Relaxed structures from a DFT study of Sc on Ti's site in Ti (P63/mmc)

They can include metastable forms and reference structures, such as a clean host or a free molecule. Learned potentials proposed many of the starting structures, and made any amorphous part.

A periodic cell (ScTi95), relaxed in PBEsol:
96
Lattice="11.6032 0 0 -5.8016 10.0487 0 0 0 13.7671" pbc="T T T"
Sc 0.003 1.677 1.143
Ti 2.949 1.67 1.142
Ti 5.804 1.669 1.142
Ti 8.659 1.67 1.142
Ti -1.468 4.23 1.142
Ti 1.475 4.231 1.142
Ti 4.357 4.189 1.142
Ti 7.254 4.189 1.142
Ti -2.892 6.706 1.142
Ti 0.003 6.701 1.143
Ti 2.898 6.706 1.142
Ti 5.805 6.695 1.142
Ti -4.321 9.176 1.142
Ti -1.443 9.211 1.143
Ti 1.451 9.211 1.142
Ti 4.329 9.176 1.142
Ti 4.364 0.844 3.447
Ti 7.245 0.844 3.447
Ti 2.89 3.341 3.442
Ti 5.806 3.35 3.433
Ti 8.721 3.34 3.442
Ti -1.458 5.869 3.448
Ti 1.464 5.869 3.448
Ti 4.352 5.864 3.433
Ti 7.258 5.863 3.433
Ti -2.897 8.367 3.448
Ti 0.003 8.374 3.436
Ti 2.906 8.366 3.447
Ti 5.806 8.391 3.441
Ti 1.5 0.811 3.461
Ti 10.108 0.811 3.462
Ti 0.004 3.41 3.461
Ti 0.003 1.679 5.693
Ti 2.904 1.675 5.743
Ti 5.805 1.681 5.742
Ti 8.705 1.674 5.743
Ti -1.448 4.189 5.743
Ti 1.456 4.189 5.743
Ti 4.356 4.189 5.724
Ti 7.255 4.189 5.724
Ti -2.901 6.7 5.742
Ti 0.003 6.702 5.728
Ti 2.908 6.7 5.742
Ti 5.805 6.698 5.724
Ti -4.348 9.213 5.743
Ti -1.442 9.211 5.729
Ti 1.451 9.21 5.727
Ti 4.357 9.213 5.743
Ti 4.352 0.83 8.026
Ti 7.256 0.829 8.025
Ti 1.431 0.852 8.025
Ti 10.179 0.852 8.026
Ti 0.004 3.327 8.025
Ti 2.92 3.358 8.026
Ti 5.806 3.357 8.025
Ti 8.691 3.358 8.026
Ti -1.439 5.866 8.026
Ti 1.446 5.866 8.026
Ti 4.358 5.86 8.025
Ti 7.252 5.86 8.026
Ti -2.89 8.383 8.026
Ti 0.005 8.373 8.026
Ti 2.899 8.384 8.026
Ti 5.806 8.356 8.026
Ti 2.904 1.674 10.309
Ti 5.804 1.681 10.31
Ti 8.705 1.674 10.308
Ti -1.447 4.188 10.308
Ti 1.455 4.188 10.309
Ti 4.356 4.189 10.327
Ti 7.255 4.188 10.327
Ti -2.901 6.7 10.31
Ti 0.003 6.702 10.324
Ti 2.908 6.7 10.309
Ti 5.804 6.698 10.327
Ti -4.348 9.213 10.309
Ti -1.442 9.21 10.324
Ti 1.451 9.21 10.323
Ti 4.357 9.213 10.309
Ti 0.003 1.679 10.357
Ti 1.499 0.811 12.589
Ti 4.364 0.844 12.604
Ti 7.245 0.844 12.604
Ti 10.109 0.811 12.589
Ti 2.89 3.341 12.61
Ti 8.721 3.34 12.61
Ti 0.004 3.409 12.59
Ti 5.805 3.35 12.617
Ti -1.459 5.868 12.604
Ti 1.464 5.869 12.604
Ti 4.351 5.864 12.618
Ti 7.257 5.863 12.617
Ti -2.898 8.366 12.604
Ti 0.004 8.374 12.615
Ti 2.905 8.366 12.604
Ti 5.806 8.39 12.611
